Relaxed crystal structures

Mg2Pb (Pnma), relaxed in r2SCAN:
{"group": "Pnma", "cell": {"a": 7.63, "b": 4.499, "c": 8.644}, "sites": [["Mg", "4c", 0.0411, 0.25, 0.1688], ["Mg", "4c", 0.1316, 0.25, 0.5547], ["Pb", "4c", 0.2459, 0.25, 0.8684]]}

Mg2Ga (Pnma), relaxed in r2SCAN:
{"group": "Pnma", "cell": {"a": 6.2, "b": 4.479, "c": 8.55}, "sites": [["Mg", "4c", 0.0435, 0.25, 0.2035], ["Mg", "4c", 0.1715, 0.25, 0.5564], ["Ga", "4c", 0.218, 0.25, 0.8773]]}

Mg2Cd (Pnma), relaxed in r2SCAN:
{"group": "Pnma", "cell": {"a": 5.675, "b": 4.895, "c": 9.192}, "sites": [["Mg", "4c", 0.1241, 0.25, 0.1737], ["Mg", "4c", 0.1663, 0.25, 0.5148], ["Cd", "4c", 0.1925, 0.25, 0.8409]]}

MgZnGa (Pnma), relaxed in r2SCAN:
{"group": "Pnma", "cell": {"a": 6.561, "b": 4.185, "c": 7.619}, "sites": [["Mg", "4c", 0.0243, 0.25, 0.177], ["Zn", "4c", 0.1645, 0.25, 0.551], ["Ga", "4c", 0.2732, 0.25, 0.8687]]}

MgHgCd (Pnma), relaxed in r2SCAN:
{"group": "Pnma", "cell": {"a": 5.895, "b": 4.665, "c": 9.29}, "sites": [["Cd", "4c", 0.052, 0.25, 0.2247], ["Mg", "4c", 0.192, 0.25, 0.5655], ["Hg", "4c", 0.209, 0.25, 0.8918]]}

MgCd2 (Pnma), no spin, relaxed in r2SCAN:
{"group": "Pnma", "cell": {"a": 6.238, "b": 4.439, "c": 9.173}, "sites": [["Cd", "4c", 0.1196, 0.25, 0.2533], ["Mg", "4c", 0.1303, 0.25, 0.5896], ["Cd", "4c", 0.1325, 0.25, 0.9216]]}

Mg2In (Pnma), relaxed in r2SCAN:
{"group": "Pnma", "cell": {"a": 6.333, "b": 4.557, "c": 9.349}, "sites": [["Mg", "4c", 0.0918, 0.25, 0.2354], ["Mg", "4c", 0.1456, 0.25, 0.5741], ["In", "4c", 0.1578, 0.25, 0.9034]]}

MgIn2 (Pnma), relaxed in r2SCAN:
{"group": "Pnma", "cell": {"a": 6.404, "b": 4.581, "c": 9.746}, "sites": [["In", "4c", 0.1173, 0.25, 0.2603], ["Mg", "4c", 0.1322, 0.25, 0.5902], ["In", "4c", 0.1336, 0.25, 0.923]]}

Mg2Tl (Pnma), relaxed in r2SCAN:
{"group": "Pnma", "cell": {"a": 6.335, "b": 4.717, "c": 9.208}, "sites": [["Mg", "4c", 0.0564, 0.25, 0.2199], ["Mg", "4c", 0.1711, 0.25, 0.5609], ["Tl", "4c", 0.1965, 0.25, 0.8863]]}

MgGa2 (Pnma), relaxed in r2SCAN:
{"group": "Pnma", "cell": {"a": 5.711, "b": 4.187, "c": 9.145}, "sites": [["Ga", "4c", 0.1544, 0.25, 0.2735], ["Mg", "4c", 0.1295, 0.25, 0.6034], ["Ga", "4c", 0.1254, 0.25, 0.934]]}

LiMgCd (Pnma), relaxed in r2SCAN:
{"group": "Pnma", "cell": {"a": 5.42, "b": 4.858, "c": 8.992}, "sites": [["Mg", "4c", 0.1312, 0.25, 0.1612], ["Li", "4c", 0.1558, 0.25, 0.5054], ["Cd", "4c", 0.1911, 0.25, 0.833]]}

MgHgIn (Pnma), relaxed in r2SCAN:
{"group": "Pnma", "cell": {"a": 7.265, "b": 4.416, "c": 8.64}, "sites": [["In", "4c", 0.0542, 0.25, 0.2073], ["Mg", "4c", 0.1355, 0.25, 0.574], ["Hg", "4c", 0.2207, 0.25, 0.8942]]}

Mg2In (Pnma), relaxed in PBEsol:
{"group": "Pnma", "cell": {"a": 6.318, "b": 4.534, "c": 9.334}, "sites": [["Mg", "4c", 0.0977, 0.25, 0.2377], ["Mg", "4c", 0.142, 0.25, 0.576], ["In", "4c", 0.1523, 0.25, 0.9062]]}
